Relaxed structures from a DFT study of B on C's site next to Mg on C's site in C (Fd-3m)

They can include metastable forms and reference structures, such as a clean host or a free molecule. Learned potentials proposed many of the starting structures, and made any amorphous part.

A periodic cell (BC254Mg, charge +1, net moment 2 μB), relaxed in DD-r2SCAN (17.3% exact exchange):
256
Lattice="-7.0916 7.0916 7.0916 7.0916 -7.0916 7.0916 7.0916 7.0916 -7.0916" pbc="T T T"
C 6.226 6.194 -6.178
C 7.116 5.313 -5.292
C 5.317 7.09 -5.308
C 6.209 4.427 -4.421
C 4.432 6.205 -4.427
C 3.549 3.547 -3.544
C 7.094 3.543 -3.539
C 5.32 5.318 -3.541
C 3.544 7.094 -3.541
C 2.666 2.665 -2.66
C 6.204 2.658 -2.656
C 9.742 2.669 -2.658
C 4.434 4.433 -2.658
C 7.978 4.435 -2.656
C 2.66 6.207 -2.658
C 6.205 6.205 -2.657
C 4.432 7.978 -2.657
C 2.661 9.751 -2.656
C 3.549 1.774 -1.773
C 7.088 1.774 -1.771
C 10.626 1.793 -1.772
C 5.318 3.547 -1.772
C 1.783 3.556 -1.774
C 8.859 3.553 -1.771
C 3.548 5.321 -1.772
C 7.09 5.32 -1.772
C 1.773 7.092 -1.772
C 5.318 7.091 -1.772
C 3.547 8.864 -1.772
C 1.779 10.632 -1.771
C 2.664 0.888 -0.887
C 6.203 0.887 -0.886
C 9.723 0.907 -0.875
C 0.904 2.678 -0.882
C 4.433 2.66 -0.887
C 7.965 2.671 -0.886
C 2.664 4.437 -0.887
C 6.202 4.436 -0.887
C 0.887 6.206 -0.887
C 4.432 6.206 -0.887
C 2.662 7.976 -0.887
C 6.202 7.976 -0.888
C 0.898 9.738 -0.886
C 0.019 -0.001 0.011
C 7.087 0.002 0.001
C 1.778 1.774 0.001
C 5.317 1.772 -0.001
C 8.837 1.798 0.006
C 3.547 3.546 -0.002
C 0 3.552 0.001
C 7.084 3.552 0
C 1.773 5.32 -0.002
C 5.317 5.32 -0.002
C 3.546 7.091 -0.002
C 1.779 8.858 0
C 0.025 10.611 0.006
C 10.49 0.131 0.147
C 2.662 -0.886 0.887
C 6.203 -0.885 0.886
C 9.729 -0.88 0.908
C 0.895 0.886 0.895
C 4.432 0.884 0.883
C 7.967 0.891 0.892
C 11.512 0.907 0.914
C -0.888 2.669 0.895
C 2.661 2.658 0.884
C 6.202 2.659 0.884
C 9.746 2.67 0.892
C 0.885 4.434 0.884
C 4.432 4.432 0.883
C 7.977 4.434 0.884
C 2.658 6.205 0.883
C 6.206 6.206 0.882
C 0.886 7.975 0.884
C 4.432 7.98 0.882
C -0.883 9.74 0.892
C 2.661 9.75 0.885
C 0.896 11.519 0.892
C 3.547 -1.772 1.773
C 7.089 -1.769 1.772
C 10.639 -1.77 1.779
C 1.779 -0.002 1.778
C 5.317 0 1.772
C 8.839 0.003 1.799
C -0.001 1.773 1.775
C 3.546 1.766 1.767
C 7.085 1.775 1.776
C 10.631 1.798 1.8
C 1.769 3.543 1.767
C 5.317 3.541 1.766
C -1.775 3.553 1.778
C 8.861 3.552 1.776
C -0.007 5.319 1.767
C 3.543 5.317 1.767
C 7.092 5.318 1.767
C -1.773 7.091 1.772
C 1.767 7.09 1.766
C 5.32 7.093 1.764
C 0.002 8.858 1.776
C 3.545 8.865 1.767
C -1.77 10.612 1.799
C 1.778 10.635 1.776
C 4.431 2.647 2.648
C 2.654 4.427 2.649
C 0.873 6.205 2.648
C 2.661 -2.657 2.661
C 6.205 -2.652 2.654
C 9.753 -2.657 2.66
C 0.898 -0.887 2.672
C 4.432 -0.885 2.659
C 7.966 -0.884 2.671
C -0.887 0.887 2.663
C 2.661 0.884 2.66
C 6.202 0.886 2.661
C 9.745 0.891 2.67
C -2.661 2.671 2.672
C 0.885 2.658 2.659
C 7.976 2.66 2.661
C -0.89 4.435 2.66
C 6.204 4.424 2.65
C -2.659 6.206 2.659
C 4.432 6.205 2.651
C -0.887 7.975 2.661
C 2.65 7.977 2.65
C -2.658 9.74 2.671
C 0.886 9.75 2.661
C 3.545 -3.54 3.545
C 7.1 -3.531 3.537
C 5.319 -1.769 3.545
C 8.865 -1.769 3.548
C 0.001 -0.001 3.55
C 3.547 -0.001 3.547
C -1.775 1.774 3.55
C 1.77 1.767 3.544
C 5.317 1.769 3.545
C -0.007 3.543 3.544
C 3.539 3.519 3.521
C 7.091 3.544 3.546
C -1.774 5.32 3.547
C 1.746 5.313 3.521
C 5.317 5.308 3.526
C -3.543 7.092 3.545
C -0.004 7.09 3.545
C 3.534 7.091 3.526
C 1.77 8.864 3.546
C 1.779 -1.772 3.553
C 7.085 0.001 3.552
C 8.861 1.775 3.552
C -3.546 3.552 3.553
C -1.773 8.858 3.552
C 6.216 -4.403 4.421
C 4.432 -2.654 4.431
C 7.983 -2.652 4.432
C 2.662 -0.886 4.435
C 6.202 -0.885 4.435
C 0.884 0.884 4.433
C 4.432 0.885 4.432
C 7.976 0.886 4.435
C 2.653 2.649 4.428
C -0.89 2.658 4.433
C 6.205 2.655 4.432
C -2.66 4.436 4.435
C 0.875 4.427 4.428
C 4.421 4.405 4.411
C 7.987 4.424 4.433
C -4.428 6.206 4.431
C -0.889 6.205 4.432
C 2.632 6.194 4.412
C 6.244 6.164 4.393
C -2.658 7.976 4.435
C 0.882 7.978 4.432
C 4.39 8.017 4.393
B 5.689 7.462 4.949
C 3.398 5.172 5.188
C 7.131 -5.279 5.307
C 5.32 -3.536 5.317
C 3.546 -1.771 5.32
C 7.092 -1.769 5.319
C 1.773 -0.001 5.319
C 5.318 0 5.32
C -0.007 1.767 5.318
C 3.544 1.768 5.317
C 7.093 1.769 5.32
C -1.774 3.547 5.319
C 1.747 3.52 5.316
C 5.317 3.535 5.32
C -3.544 5.32 5.32
C -0.005 5.318 5.317
C 7.111 5.308 5.32
C -5.31 7.093 5.317
C -1.774 7.091 5.32
C 1.761 7.09 5.32
Mg 4.62 6.394 6.017
C 6.244 -6.166 6.247
C 4.432 -4.423 6.205
C 2.658 -2.656 6.205
C 6.206 -2.654 6.205
C 0.887 -0.886 6.204
C 4.432 -0.886 6.205
C 2.66 0.885 6.204
C 6.205 0.885 6.205
C 0.875 2.648 6.203
C -2.659 2.66 6.204
C 4.432 2.654 6.206
C -4.429 4.432 6.205
C -0.889 4.433 6.204
C 2.638 4.411 6.199
C 6.226 4.405 6.216
C -6.197 6.205 6.205
C -2.659 6.206 6.205
C 0.881 6.205 6.206
C 5.317 -5.299 7.103
C 3.543 -3.539 7.094
C 1.773 -1.771 7.091
C 5.317 -1.771 7.091
C 0.001 0 7.088
C 3.548 0 7.09
C 7.09 -0.001 7.09
C -1.773 1.774 7.088
C 1.774 1.771 7.088
C 5.32 1.768 7.093
C -3.544 3.546 7.091
C -0.002 3.547 7.088
C 3.548 3.54 7.089
C -5.313 5.317 7.094
C -1.774 5.321 7.09
C 1.766 5.321 7.089
C -3.544 7.091 7.091
C 5.449 5.172 7.239
C 4.432 -2.656 7.979
C 2.664 -0.886 7.974
C 6.202 -0.886 7.975
C 0.891 0.887 7.971
C 4.434 0.885 7.977
C -0.886 2.665 7.971
C 2.661 2.659 7.976
C -2.659 4.437 7.974
C 0.885 4.435 7.976
C 4.439 4.411 8
C 0.008 1.782 8.85
C 3.547 -1.771 8.864
C 1.783 0.002 8.855
C 3.549 1.771 8.864
C -1.772 3.556 8.855
C 1.777 3.55 8.86
C 0.904 -0.89 9.733
C -0.875 0.898 9.722
C 2.666 0.887 9.746
C -2.664 2.678 9.733
C 0.892 2.666 9.745
C 2.661 -2.657 9.752
C 1.778 -1.773 10.637
C 0.04 0.012 10.598
C -1.761 1.813 10.598
C 1.787 1.782 10.629
C 0.915 0.898 11.512

A periodic cell (BC254Mg, net moment 1 μB), relaxed in DD-r2SCAN (17.3% exact exchange):
256
Lattice="-7.0916 7.0916 7.0916 7.0916 -7.0916 7.0916 7.0916 7.0916 -7.0916" pbc="T T T"
C 5.338 5.319 -3.569
C 10.635 3.547 -3.544
C 7.089 3.55 -3.543
C 8.863 5.317 -3.543
C 6.198 2.665 -2.653
C 9.749 2.664 -2.654
C 7.976 4.434 -2.657
C 4.444 4.457 -2.679
C 6.211 6.21 -2.664
C 4.436 7.991 -2.667
C 3.65 5.452 -1.913
C 3.544 1.769 -1.764
C 7.089 1.775 -1.768
C 10.635 1.774 -1.771
C 8.862 3.548 -1.77
C 5.309 3.552 -1.766
C 7.09 5.32 -1.772
C 5.341 7.118 -1.774
C 3.547 8.872 -1.776
C 1.774 10.64 -1.771
C 9.749 0.888 -0.885
C 4.444 2.639 -0.862
C 7.976 2.661 -0.884
C 11.52 2.659 -0.886
C 6.201 4.433 -0.886
C 9.749 4.433 -0.885
C 4.452 6.23 -0.913
C 7.976 6.204 -0.886
C 2.659 7.987 -0.888
C 0.885 9.756 -0.886
C 0.886 13.295 -0.885
Mg 2.489 4.582 -0.736
C 3.546 -0.005 0.004
C 10.635 0 -0.001
C 5.338 1.749 0
C 1.778 1.76 0.008
C 8.863 1.775 -0.001
C 12.404 1.768 -0.001
C 7.09 3.546 0.002
C 5.314 5.314 -0.004
C 8.862 5.318 0
C 3.559 7.11 -0.004
C 1.772 8.873 0.001
C -0.002 10.641 0.001
C 3.65 3.406 0.133
B 1.429 5.667 0.349
C 2.658 -0.889 0.888
C 9.75 -0.885 0.884
C 0.886 0.881 0.889
C 4.436 0.874 0.895
C 7.979 0.886 0.885
C 11.521 0.888 0.883
C 2.686 2.615 0.928
C 6.211 2.654 0.892
C 9.75 2.666 0.881
C 0.855 4.387 0.925
C 4.452 4.405 0.912
C 7.976 4.433 0.886
C 2.704 6.242 0.924
C 6.202 6.202 0.884
C 0.877 8.004 0.898
C 4.439 7.987 0.884
C 2.658 9.755 0.889
C 0.888 11.526 0.885
C 3.543 -1.774 1.774
C 10.638 -1.769 1.768
C 1.774 -0.006 1.779
C 5.32 -0.007 1.776
C 8.865 0.005 1.767
C 12.412 0.003 1.767
C 3.544 1.736 1.81
C 0 1.769 1.775
C 7.095 1.772 1.774
C 10.635 1.785 1.761
C 1.777 3.526 1.796
C 5.341 3.545 1.8
C 8.863 3.549 1.771
C -0.035 5.328 1.811
C 3.559 5.314 1.792
C 7.091 5.317 1.774
C 1.764 7.129 1.811
C 5.319 7.09 1.772
C -0.008 8.878 1.781
C 3.546 8.87 1.774
C 1.771 10.64 1.775
C 0.005 12.41 1.767
C 11.528 -0.879 2.647
C 9.753 0.907 2.639
C -0.877 11.529 2.648
C 2.657 -2.659 2.661
C 0.887 -0.888 2.659
C 4.429 -0.891 2.662
C 7.978 -0.884 2.654
C -0.886 0.887 2.659
C 2.662 0.866 2.681
C 6.205 0.885 2.66
C 0.888 2.65 2.672
C 4.436 2.651 2.673
C 7.979 2.663 2.659
C -0.903 4.429 2.677
C 2.659 4.431 2.668
C 6.217 4.429 2.674
C 0.877 6.216 2.686
C 4.439 6.203 2.669
C 7.976 6.202 2.657
C -0.893 7.985 2.667
C 2.662 7.996 2.678
C 6.203 7.976 2.658
C 0.884 9.758 2.666
C 10.636 -3.538 3.543
C 5.312 -1.775 3.542
C 8.87 -1.766 3.533
C 0.003 0.001 3.545
C 7.092 0.001 3.543
C 10.636 0.036 3.509
C -1.771 1.78 3.543
C 8.865 1.783 3.538
C 8.863 5.318 3.547
C 7.088 7.085 3.543
C 5.312 8.861 3.543
C 3.543 -0.012 3.558
C 1.774 1.764 3.556
C 5.32 1.77 3.553
C -0.001 3.544 3.553
C 3.547 3.542 3.554
C 7.098 3.548 3.553
C -1.782 5.32 3.556
C 1.772 5.319 3.555
C 5.323 5.316 3.553
C -0.008 7.1 3.56
C 3.546 7.092 3.552
C -1.779 8.87 3.552
C 1.77 8.874 3.556
C 4.429 -2.66 4.433
C 7.958 -2.666 4.402
C 2.658 -0.892 4.439
C 6.197 -0.887 4.424
C 9.778 -0.846 4.389
C 0.888 0.886 4.437
C 4.43 0.884 4.437
C 7.979 0.898 4.423
C -0.886 2.662 4.435
C 2.659 2.658 4.437
C 6.206 2.661 4.436
C 9.75 2.664 4.431
C -2.664 4.433 4.437
C 0.885 4.433 4.438
C 4.432 4.432 4.437
C 7.98 4.432 4.437
C -4.435 6.204 4.433
C -0.892 6.206 4.44
C 2.658 6.207 4.437
C 6.204 6.202 4.435
C -2.664 7.979 4.437
C 0.884 7.984 4.44
C 4.429 7.977 4.435
C 8.708 -3.712 5.152
C 5.313 -3.548 5.317
C 3.542 -1.775 5.322
C 7.074 -1.773 5.308
C 1.771 -0.002 5.322
C 5.314 0 5.319
C 8.868 0.023 5.3
C 0.006 1.78 5.321
C 3.544 1.772 5.322
C 7.091 1.78 5.318
C -1.774 3.548 5.32
C 1.774 3.547 5.322
C 5.318 3.547 5.321
C -3.548 5.319 5.321
C -0.002 5.319 5.322
C 3.544 5.318 5.321
C 7.092 5.318 5.321
C -5.321 7.087 5.32
C -1.775 7.091 5.324
C 1.771 7.093 5.322
C 5.312 7.084 5.32
C 7.958 -4.463 6.199
C 6.199 -2.659 6.206
C 4.428 -0.886 6.207
C 7.946 -0.848 6.161
C -0.875 0.9 6.202
C 2.657 0.886 6.207
C 6.189 0.904 6.202
C -2.66 2.663 6.205
C 0.889 2.663 6.206
C 4.427 2.663 6.207
C -4.433 4.433 6.206
C -0.888 4.433 6.207
C 2.658 4.433 6.207
C 6.204 4.433 6.206
C -2.661 6.204 6.208
C 0.888 6.203 6.208
C 4.428 6.203 6.206
C -4.433 7.973 6.208
C -0.877 7.967 6.211
C 6.192 7.964 6.205
C 7.074 -3.557 7.092
C 3.542 -3.543 7.09
C 5.311 -1.771 7.094
C -0.001 0.001 7.09
C 3.542 0.001 7.093
C 7.057 0.037 7.101
C -1.768 1.78 7.09
C 1.772 1.773 7.092
C 5.309 1.782 7.094
C -3.548 3.548 7.091
C 0 3.548 7.091
C 3.543 3.548 7.092
C -5.318 5.318 7.092
C -1.774 5.318 7.092
C 1.773 5.319 7.091
C 5.317 5.319 7.092
C 0.005 7.086 7.092
C 7.09 7.087 7.092
C 6.197 -4.441 7.978
C 4.428 -2.658 7.979
C 2.656 -0.889 7.976
C 6.181 -0.876 7.989
C 0.885 0.884 7.975
C 4.425 0.891 7.979
C -0.888 2.662 7.975
C 2.657 2.66 7.977
C 6.199 2.666 7.98
C -2.664 4.432 7.976
C 0.886 4.433 7.976
C 4.43 4.434 7.977
C -0.886 6.202 7.978
C 6.206 6.205 7.976
C 5.314 -3.546 8.865
C 3.542 -1.772 8.866
C 1.771 -0.006 8.859
C 5.306 0.008 8.873
C -0.004 1.77 8.858
C 3.542 1.774 8.864
C -1.78 3.546 8.858
C 1.771 3.546 8.86
C 5.317 3.551 8.864
C -0.002 5.319 8.86
C 4.43 -4.428 9.749
C 2.657 0.875 9.74
C 0.882 2.654 9.739
C -0.899 4.432 9.738
C 2.659 4.434 9.746
C 2.657 -2.658 9.751
C 4.425 -0.886 9.756
C -2.663 2.661 9.75
C 4.428 2.663 9.752
C 3.544 -3.543 10.637
C 3.542 -0.001 10.639
C 1.77 1.747 10.612
C -0.026 3.541 10.608
C 0.882 0.874 11.519
C 2.655 2.639 11.504
C -0.897 2.654 11.519
C -0.026 1.744 12.406

A periodic cell (BC254Mg, charge -1), relaxed in DD-r2SCAN (17.3% exact exchange):
256
Lattice="-7.0916 7.0916 7.0916 7.0916 -7.0916 7.0916 7.0916 7.0916 -7.0916" pbc="T T T"
C 9.749 4.433 -4.432
C 5.34 5.317 -3.568
C 7.09 3.549 -3.544
C 10.634 3.546 -3.546
C 8.864 5.318 -3.544
C 6.199 2.666 -2.653
C 9.749 2.663 -2.656
C 7.977 4.434 -2.658
C 4.446 4.461 -2.673
C 6.215 6.212 -2.664
C 4.439 7.991 -2.666
C 2.66 9.755 -2.66
C 3.676 5.472 -1.903
C 3.537 1.78 -1.765
C 7.09 1.774 -1.769
C 10.634 1.773 -1.772
C 8.863 3.547 -1.771
C 5.311 3.554 -1.765
C 7.093 5.321 -1.773
C 5.352 7.125 -1.771
C 3.549 8.871 -1.776
C 1.775 10.64 -1.771
C 2.657 0.887 -0.885
C 9.749 0.887 -0.886
C 4.446 2.645 -0.857
C 7.977 2.661 -0.885
C 11.52 2.658 -0.887
C 6.204 4.434 -0.885
C 9.749 4.432 -0.886
C 4.468 6.241 -0.917
C 2.661 7.984 -0.888
C 0.885 9.754 -0.886
C 0.886 13.296 -0.886
Mg 2.539 4.552 -0.767
C 3.545 -0.002 0.002
C 1.773 1.768 -0.001
C 5.34 1.751 -0.002
C 8.864 1.774 -0.001
C 12.401 1.765 -0.003
C 7.093 3.546 0.002
C 10.634 3.548 -0.003
C 5.323 5.318 -0.001
C 8.864 5.318 -0.001
C 3.564 7.11 -0.005
C 1.773 8.871 0
C -0.001 10.64 0.001
C 3.676 3.415 0.154
B 1.452 5.639 0.32
C 2.658 -0.888 0.887
C 9.75 -0.887 0.886
C 0.887 0.884 0.885
C 4.436 0.876 0.893
C 7.98 0.885 0.886
C 11.52 0.887 0.882
C 2.689 2.623 0.923
C 6.215 2.655 0.893
C 9.751 2.665 0.881
C 0.855 4.383 0.918
C 4.468 4.402 0.923
C 7.978 4.432 0.887
C 2.708 6.236 0.917
C 6.206 6.204 0.885
C 0.878 7.999 0.894
C 4.441 7.987 0.884
C 2.658 9.754 0.887
C 0.889 11.526 0.884
C -0.885 13.296 0.884
C 10.637 -1.771 1.771
C 1.774 -0.004 1.776
C 5.32 -0.006 1.775
C 8.865 0.003 1.769
C 12.411 0.002 1.767
C 3.543 1.739 1.807
C 0 1.77 1.772
C 7.097 1.771 1.775
C 10.635 1.783 1.762
C 1.778 3.526 1.792
C 5.352 3.548 1.807
C 8.865 3.549 1.771
C -0.032 5.323 1.805
C 3.564 5.313 1.792
C 7.095 5.317 1.776
C 1.768 7.123 1.805
C 5.321 7.091 1.772
C -0.007 8.875 1.78
C 3.546 8.869 1.773
C -1.775 10.641 1.774
C 1.772 10.64 1.774
C 0.006 12.409 1.767
C 11.528 -0.88 2.649
C 9.755 0.906 2.64
C -0.875 11.529 2.648
C 9.749 -2.658 2.66
C 0.889 -0.887 2.658
C 4.428 -0.891 2.66
C 7.979 -0.888 2.658
C -0.885 0.887 2.658
C 2.663 0.867 2.679
C 6.206 0.884 2.66
C 0.889 2.65 2.669
C 4.439 2.652 2.673
C 7.982 2.662 2.66
C -0.902 4.429 2.674
C 2.661 4.43 2.666
C 6.224 4.428 2.679
C 0.878 6.213 2.68
C 4.441 6.202 2.669
C 7.978 6.202 2.658
C -0.893 7.984 2.666
C 2.662 7.993 2.674
C 6.204 7.976 2.658
C -2.667 9.757 2.665
C 0.884 9.757 2.664
C 4.428 9.752 2.657
C 5.31 -1.776 3.538
C 8.865 -1.774 3.542
C 0.005 0.002 3.544
C 7.092 -0.001 3.543
C 10.635 0.034 3.512
C -1.77 1.78 3.543
C 8.867 1.781 3.538
C -3.547 3.548 3.546
C 7.089 7.086 3.544
C 5.311 8.861 3.543
C 10.629 -3.538 3.553
C 3.543 -0.011 3.556
C 1.775 1.765 3.554
C 5.321 1.77 3.553
C 0 3.544 3.551
C 3.549 3.542 3.552
C 7.102 3.548 3.556
C -1.781 5.32 3.554
C 1.773 5.318 3.552
C 5.326 5.316 3.554
C -0.007 7.098 3.557
C 3.546 7.091 3.551
C -1.78 8.871 3.553
C 1.771 8.872 3.554
C 4.428 -2.661 4.431
C 7.941 -2.69 4.396
C 2.659 -0.892 4.438
C 6.195 -0.89 4.424
C 9.781 -0.851 4.396
C 0.89 0.887 4.436
C 4.431 0.883 4.436
C 7.98 0.896 4.424
C -0.884 2.663 4.434
C 2.66 2.658 4.436
C 6.207 2.66 4.436
C -2.664 4.434 4.436
C 0.885 4.433 4.436
C 4.433 4.431 4.436
C 7.983 4.432 4.438
C -4.434 6.206 4.434
C -0.892 6.207 4.438
C 2.658 6.205 4.436
C 6.204 6.201 4.436
C -2.667 7.984 4.439
C 0.884 7.983 4.438
C 4.428 7.975 4.434
C 8.71 -3.676 5.188
C 5.312 -3.549 5.316
C 3.543 -1.776 5.321
C 7.072 -1.778 5.3
C 1.773 -0.002 5.322
C 5.313 -0.001 5.318
C 8.869 0.018 5.3
C 0.011 1.783 5.321
C 3.545 1.773 5.322
C 7.091 1.778 5.318
C -1.773 3.548 5.319
C 1.775 3.548 5.321
C 5.318 3.546 5.322
C -3.548 5.32 5.32
C -0.001 5.319 5.321
C 3.543 5.316 5.321
C 7.093 5.318 5.322
C -1.775 7.093 5.323
C 1.772 7.092 5.321
C 5.308 7.08 5.321
C 7.941 -4.469 6.175
C 6.198 -2.661 6.203
C 0.887 -0.887 6.206
C 4.428 -0.886 6.206
C 7.947 -0.856 6.156
C -0.867 0.906 6.201
C 2.658 0.887 6.207
C 6.19 0.901 6.202
C -2.659 2.663 6.204
C 0.891 2.665 6.205
C 4.428 2.663 6.207
C -4.433 4.433 6.205
C -0.887 4.434 6.206
C 2.659 4.432 6.206
C 6.204 4.433 6.207
C -2.661 6.206 6.207
C 0.889 6.202 6.207
C 4.426 6.2 6.205
C -0.875 7.966 6.211
C 6.185 7.958 6.201
C 7.072 -3.565 7.086
C 5.312 -1.773 7.091
C 0.004 0.003 7.091
C 3.543 0 7.092
C 7.059 0.031 7.096
C -1.766 1.781 7.089
C 1.773 1.774 7.092
C 5.31 1.781 7.093
C -3.548 3.548 7.089
C 0.001 3.549 7.091
C 3.544 3.547 7.093
C -5.318 5.319 7.091
C -1.775 5.319 7.091
C 1.773 5.318 7.092
C 5.317 5.318 7.092
C 0.006 7.085 7.091
C 3.542 7.09 7.091
C 7.088 7.087 7.091
C 6.195 -4.441 7.975
C 4.428 -2.659 7.979
C 2.657 -0.89 7.975
C 6.184 -0.879 7.986
C 0.886 0.885 7.975
C 4.426 0.891 7.98
C -0.888 2.662 7.974
C 2.657 2.661 7.979
C 6.2 2.665 7.98
C -2.666 4.432 7.973
C 0.886 4.432 7.977
C 4.43 4.434 7.979
C -0.885 6.202 7.978
C 5.313 -3.547 8.864
C 3.543 -1.772 8.865
C 1.773 -0.007 8.858
C 5.307 0.006 8.871
C -0.002 1.771 8.859
C 3.541 1.774 8.866
C -1.784 3.548 8.853
C 1.77 3.546 8.863
C -3.549 5.318 8.863
C -0.004 5.317 8.86
C 4.431 -4.428 9.748
C 2.653 0.875 9.74
C 0.879 2.655 9.741
C -0.907 4.428 9.731
C 2.658 -2.658 9.751
C 4.426 -0.885 9.756
C 1.773 -1.773 10.639
C 3.541 0.001 10.639
C 1.774 1.751 10.616
C -0.035 3.548 10.603
C 0.879 0.876 11.519
C 2.63 2.645 11.51
C -0.901 2.652 11.517
C 1.77 -0.002 12.411
C -0.035 1.739 12.413
